Relaxed surfaces of ZrB2 (P6/mmm)

Miller indices refer to the conventional cell with roughly a = 3.2 Å, c = 3.5 Å. A slab's termination, or an adsorbate's site, needn't be the most stable one. Unless it was free, the lattice is the bulk crystal's, which may come from another functional.

A (22-41) slab (56 B and 28 Zr atoms), relaxed in r2SCAN:
84
Lattice="7.776 0 0 3.9051 10.2673 0 0 0 25.8206" pbc="T T F"
B 6.765 7.583 7.737
B 6.21 9.035 7.738
Zr 3.368 1.241 7.906
Zr 9.154 6.409 7.911
B 4.167 3.566 8.328
B 3.532 5.199 8.33
B 5.527 0.095 8.362
B 10.038 8.714 8.363
Zr 6.496 2.453 8.597
Zr 4.476 7.548 8.555
B 6.873 6.433 8.976
B 5.545 9.987 8.963
B 1.073 1.381 9.078
B 7.545 4.803 9.081
Zr 1.944 3.662 9.415
Zr 7.863 8.835 9.445
B 4.888 0.884 9.82
B 4.24 2.567 9.809
B 2.916 5.988 9.818
B 10.062 7.692 9.829
Zr 5.206 4.888 10.135
Zr 11.068 10.044 10.149
B 8.119 2.085 10.558
B 7.469 3.795 10.559
B 6.157 7.214 10.562
B 5.521 8.913 10.566
Zr 2.613 0.981 10.977
Zr 8.436 6.118 10.979
B 3.57 3.297 11.363
B 2.915 5.01 11.364
B 9.428 8.438 11.386
B 8.788 10.159 11.386
Zr 5.855 2.212 11.74
Zr 3.908 7.333 11.737
B 8.115 1.108 12.137
B 6.819 4.523 12.131
B 6.167 6.233 12.12
B 4.885 9.662 12.124
Zr 1.305 3.424 12.532
Zr 7.144 8.556 12.527
B 4.221 0.619 12.91
B 3.576 2.328 12.91
B 2.282 5.744 12.91
B 9.412 7.453 12.91
Zr 4.553 4.648 13.289
Zr 10.395 9.783 13.294
B 7.467 1.838 13.7
B 6.815 3.549 13.69
B 5.518 6.964 13.683
B 4.878 8.677 13.696
Zr 1.949 0.738 14.084
Zr 7.779 5.86 14.081
B 8.751 8.18 14.435
B 8.111 9.901 14.435
B 2.942 3.062 14.456
B 2.288 4.775 14.458
Zr 5.197 1.953 14.842
Zr 3.244 7.091 14.843
B 7.477 0.858 15.259
B 6.164 4.276 15.262
B 5.515 5.986 15.263
B 4.242 9.426 15.254
Zr 8.428 3.184 15.685
Zr 6.471 8.295 15.671
B 3.572 0.379 15.992
B 2.941 2.084 16.003
B 9.394 5.504 16.012
B 8.746 7.187 16
Zr 3.914 4.41 16.406
Zr 9.676 9.504 16.376
B 6.088 3.269 16.74
B 4.785 6.691 16.743
B 6.76 1.639 16.845
B 4.217 8.352 16.857
Zr 7.138 5.619 17.224
Zr 1.382 0.524 17.266
B 2.325 2.873 17.491
B 9.466 4.505 17.493
B 8.107 7.977 17.459
B 7.501 9.625 17.458
Zr 4.479 1.662 17.91
Zr 10.266 6.83 17.915
B 6.869 0.488 18.083
B 3.553 9.304 18.082
